Relaxed crystal structures

Hf6FeBi2 (P-62m), relaxed in r2SCAN:
{"group": "P-62m", "cell": {"a": 7.822, "c": 3.636}, "sites": [["Hf", "3f", 0.3865, 0, 0], ["Hf", "3g", 0.7639, 0, 0.5], ["Fe", "1a", 0, 0, 0], ["Bi", "2d", "1/3", "2/3", 0.5]]}

HfCoSn (P-62m), relaxed in r2SCAN:
{"group": "P-62m", "cell": {"a": 7.109, "c": 3.543}, "sites": [["Hf", "3f", 0.3941, 0, 0], ["Sn", "3g", 0.7348, 0, 0.5], ["Co", "1a", 0, 0, 0], ["Co", "2d", "1/3", "2/3", 0.5]]}

Sc3Hf3OsSb2 (P-62m), relaxed in r2SCAN:
{"group": "P-62m", "cell": {"a": 7.751, "c": 3.817}, "sites": [["Sc", "3f", 0.3956, 0, 0], ["Hf", "3g", 0.7593, 0, 0.5], ["Os", "1a", 0, 0, 0], ["Sb", "2d", "1/3", "2/3", 0.5]]}

HfMoSi (P-62m), relaxed in r2SCAN:
{"group": "P-62m", "cell": {"a": 7.025, "c": 3.463}, "sites": [["Hf", "3f", 0.3975, 0, 0], ["Mo", "3g", 0.7423, 0, 0.5], ["Si", "1a", 0, 0, 0], ["Si", "2d", "1/3", "2/3", 0.5]]}

Hf3Mo3SiAs2 (P-62m), relaxed in r2SCAN:
{"group": "P-62m", "cell": {"a": 7.063, "c": 3.462}, "sites": [["Hf", "3f", 0.396, 0, 0], ["Mo", "3g", 0.7469, 0, 0.5], ["Si", "1a", 0, 0, 0], ["As", "2d", "1/3", "2/3", 0.5]]}

Hf3Mo3SiSb2 (P-62m), relaxed in r2SCAN:
{"group": "P-62m", "cell": {"a": 7.344, "c": 3.53}, "sites": [["Hf", "3f", 0.3728, 0, 0], ["Mo", "3g", 0.7555, 0, 0.5], ["Si", "1a", 0, 0, 0], ["Sb", "2d", "1/3", "2/3", 0.5]]}

Hf3Ta3SiAs2 (P-62m), relaxed in PBEsol:
{"group": "P-62m", "cell": {"a": 7.069, "c": 3.6}, "sites": [["Hf", "3f", 0.4033, 0, 0], ["Ta", "3g", 0.7481, 0, 0.5], ["Si", "1a", 0, 0, 0], ["As", "2d", "1/3", "2/3", 0.5]]}

Hf3Mo3BAs2 (P-62m), relaxed in r2SCAN:
{"group": "P-62m", "cell": {"a": 6.933, "c": 3.433}, "sites": [["Hf", "3f", 0.3761, 0, 0], ["Mo", "3g", 0.7608, 0, 0.5], ["B", "1a", 0, 0, 0], ["As", "2d", "1/3", "2/3", 0.5]]}

Hf3Mo3GeAs2 (P-62m), relaxed in PBEsol:
{"group": "P-62m", "cell": {"a": 7.043, "c": 3.468}, "sites": [["Hf", "3f", 0.3999, 0, 0], ["Mo", "3g", 0.7418, 0, 0.5], ["Ge", "1a", 0, 0, 0], ["As", "2d", "1/3", "2/3", 0.5]]}

Hf3Mo3BeAs2 (P-62m), relaxed in PBEsol:
{"group": "P-62m", "cell": {"a": 6.88, "c": 3.495}, "sites": [["Hf", "3f", 0.3927, 0, 0], ["Mo", "3g", 0.7601, 0, 0.5], ["Be", "1a", 0, 0, 0], ["As", "2d", "1/3", "2/3", 0.5]]}

Hf3Mo3AlAs2 (P-62m), relaxed in r2SCAN:
{"group": "P-62m", "cell": {"a": 7.083, "c": 3.527}, "sites": [["Hf", "3f", 0.4024, 0, 0], ["Mo", "3g", 0.7406, 0, 0.5], ["Al", "1a", 0, 0, 0], ["As", "2d", "1/3", "2/3", 0.5]]}

Hf3Mo3BeAs2 (P-62m), relaxed in r2SCAN:
{"group": "P-62m", "cell": {"a": 6.932, "c": 3.519}, "sites": [["Hf", "3f", 0.3889, 0, 0], ["Mo", "3g", 0.7596, 0, 0.5], ["Be", "1a", 0, 0, 0], ["As", "2d", "1/3", "2/3", 0.5]]}

Hf3Mo3GeAs2 (P-62m), relaxed in r2SCAN:
{"group": "P-62m", "cell": {"a": 7.09, "c": 3.493}, "sites": [["Hf", "3f", 0.3982, 0, 0], ["Mo", "3g", 0.742, 0, 0.5], ["Ge", "1a", 0, 0, 0], ["As", "2d", "1/3", "2/3", 0.5]]}
